Relaxed structures from a DFT study of a free-standing (100) film of 6 cation layers cut from monoclinic (P21/c) Hf0.5Zr0.5O2; Hf and Zr in alternate planes, with 2 × (O replaced by 2 F) on each face per 27 Å² cell

They can include metastable forms, forms that only their symmetry keeps from distorting, and reference structures, such as a clean host or a free molecule. Many lattices were held, and may come from another functional. Learned potentials proposed many of the starting structures, and made any amorphous part.

A film (8 F, 6 Hf, 20 O and 6 Zr atoms), relaxed in r2SCAN+rVV10:
40
Lattice="5.2088 0 0 0 5.2685 0 0 0 29.1" pbc="T T F"
F 4.252 0.935 6.98
F 3.579 3.542 6.982
F 1.528 1.336 7.276
F 1.046 3.949 7.282
Hf 5.093 2.462 8.12
Zr 2.716 5.098 8.116
O 3.641 1.378 9.287
O 4.186 3.99 9.288
O 0.978 1.952 9.722
O 1.665 4.576 9.725
Zr 5.071 0.278 10.639
Hf 2.75 2.908 10.634
O 4.173 1.899 11.744
O 3.624 4.524 11.725
O 0.994 0.425 12.315
O 1.587 3.054 12.289
Hf 0.185 2.075 13.398
Zr 2.435 4.71 13.394
O 3.9 0.692 14.331
O 3.939 3.305 14.324
O 1.334 0.89 14.775
O 1.296 3.503 14.769
Hf 2.789 2.12 15.701
Zr 5.04 4.753 15.706
O 4.192 1.141 16.81
O 3.6 3.768 16.786
O 1.569 2.294 17.355
O 1.019 4.938 17.375
Hf 0.146 1.285 18.466
Zr 2.468 3.914 18.461
O 3.583 2.241 19.378
O 4.27 4.885 19.375
O 1.582 0.203 19.812
O 1.037 2.815 19.813
Hf 2.489 1.73 20.98
Zr 0.112 4.362 20.983
F 3.652 0.243 21.818
F 4.133 2.857 21.824
F 0.976 0.65 22.117
F 1.648 3.256 22.12

A film (8 F, 6 Hf, 20 O and 6 Zr atoms), relaxed in r2SCAN+rVV10:
40
Lattice="5.2088 0 0 0 5.2685 0 0 0 29.1" pbc="T T F"
F 1.835 3.752 6.997
F 4.499 4.463 6.979
F 4.13 1.779 7.229
F 1.454 1.257 7.302
Zr 2.925 0.02 8.051
Hf 0.353 2.938 8.187
O 4.037 3.848 9.287
O 1.426 4.453 9.378
O 3.543 1.157 9.542
O 0.99 1.928 9.779
Zr 5.072 0.227 10.641
Hf 2.776 2.812 10.667
O 3.658 4.455 11.729
O 4.145 1.844 11.825
O 1.521 3.145 12.247
O 1.088 0.501 12.256
Hf 0.217 2.085 13.401
Zr 2.452 4.723 13.381
O 3.937 0.678 14.348
O 3.963 3.302 14.342
O 1.358 0.892 14.757
O 1.334 3.516 14.751
Hf 2.822 2.109 15.698
Zr 5.057 4.739 15.719
O 3.692 3.692 16.843
O 4.128 1.049 16.852
O 1.541 2.348 17.274
O 1.053 5.005 17.371
Hf 0.173 1.379 18.432
Zr 2.468 3.963 18.459
O 3.594 2.261 19.321
O 0.939 3.033 19.557
O 4.031 5.005 19.722
O 1.432 0.341 19.813
Hf 2.958 1.25 20.912
Zr 0.32 4.168 21.049
F 4.059 2.93 21.799
F 1.526 2.41 21.869
F 4.439 0.436 22.102
F 1.894 4.995 22.121

A film (8 F, 6 Hf, 20 O and 6 Zr atoms), relaxed in r2SCAN+rVV10:
40
Lattice="5.2088 0 0 0 5.2685 0 0 0 29.4" pbc="T T F"
F 1.83 3.804 7.002
F 4.497 4.515 6.976
F 4.134 1.837 7.217
F 1.452 1.309 7.305
Zr 2.924 0.075 8.046
Hf 0.35 2.991 8.193
O 4.051 3.924 9.292
O 1.439 4.491 9.389
O 3.529 1.235 9.524
O 0.981 1.972 9.785
Zr 5.041 0.291 10.638
Hf 2.762 2.88 10.659
O 3.579 4.55 11.71
O 4.176 1.935 11.793
O 0.999 0.451 12.304
O 1.563 3.093 12.298
Hf 0.195 2.082 13.421
Zr 2.419 4.719 13.404
O 3.887 0.72 14.318
O 3.948 3.341 14.308
O 1.347 0.871 14.796
O 1.283 3.486 14.799
Hf 2.817 2.136 15.689
Zr 5.011 4.767 15.695
O 4.374 1.305 16.728
O 3.42 3.929 16.702
O 1.773 2.087 17.449
O 0.813 4.729 17.473
Hf 0.201 1.259 18.482
Zr 2.421 3.896 18.48
O 4.017 2.584 19.372
O 3.827 5.233 19.372
O 1.322 0.023 19.866
O 1.307 2.639 19.869
Hf 2.763 1.328 20.747
Zr 5.083 3.96 20.783
F 3.319 3.187 21.64
F 4.481 0.583 21.65
F 1.93 0.88 22.374
F 0.66 3.515 22.424

A film (8 F, 6 Hf, 20 O and 6 Zr atoms), relaxed in r2SCAN+rVV10:
40
Lattice="5.2088 0 0 0 5.2685 0 0 0 29.7" pbc="T T F"
F 3.237 0.695 6.986
F 4.527 3.332 7.044
F 0.695 1.01 7.779
F 1.867 3.613 7.77
Zr 2.465 0.24 8.632
Hf 0.145 2.872 8.67
O 3.897 1.562 9.545
O 3.913 4.178 9.551
O 1.4 1.614 10.046
O 1.208 4.233 10.045
Zr 5.01 0.304 10.936
Hf 2.793 2.942 10.933
O 3.388 4.752 11.936
O 4.381 2.126 11.956
O 0.786 0.256 12.724
O 1.768 2.884 12.695
Hf 0.202 2.061 13.724
Zr 2.392 4.696 13.722
O 3.859 0.735 14.588
O 3.949 3.347 14.582
O 1.345 0.845 15.117
O 1.255 3.457 15.112
Hf 2.807 2.132 15.975
Zr 4.997 4.765 15.978
O 4.375 1.311 17.004
O 3.391 3.938 16.975
O 1.778 2.068 17.744
O 0.783 4.71 17.765
Hf 0.19 1.254 18.766
Zr 2.407 3.892 18.764
O 4.005 2.582 19.653
O 3.814 5.23 19.654
O 1.311 0.019 20.149
O 1.294 2.635 20.155
Hf 2.751 1.325 21.029
Zr 5.071 3.956 21.067
F 4.474 0.585 21.929
F 3.302 3.188 21.919
F 1.925 0.872 22.657
F 0.636 3.509 22.714
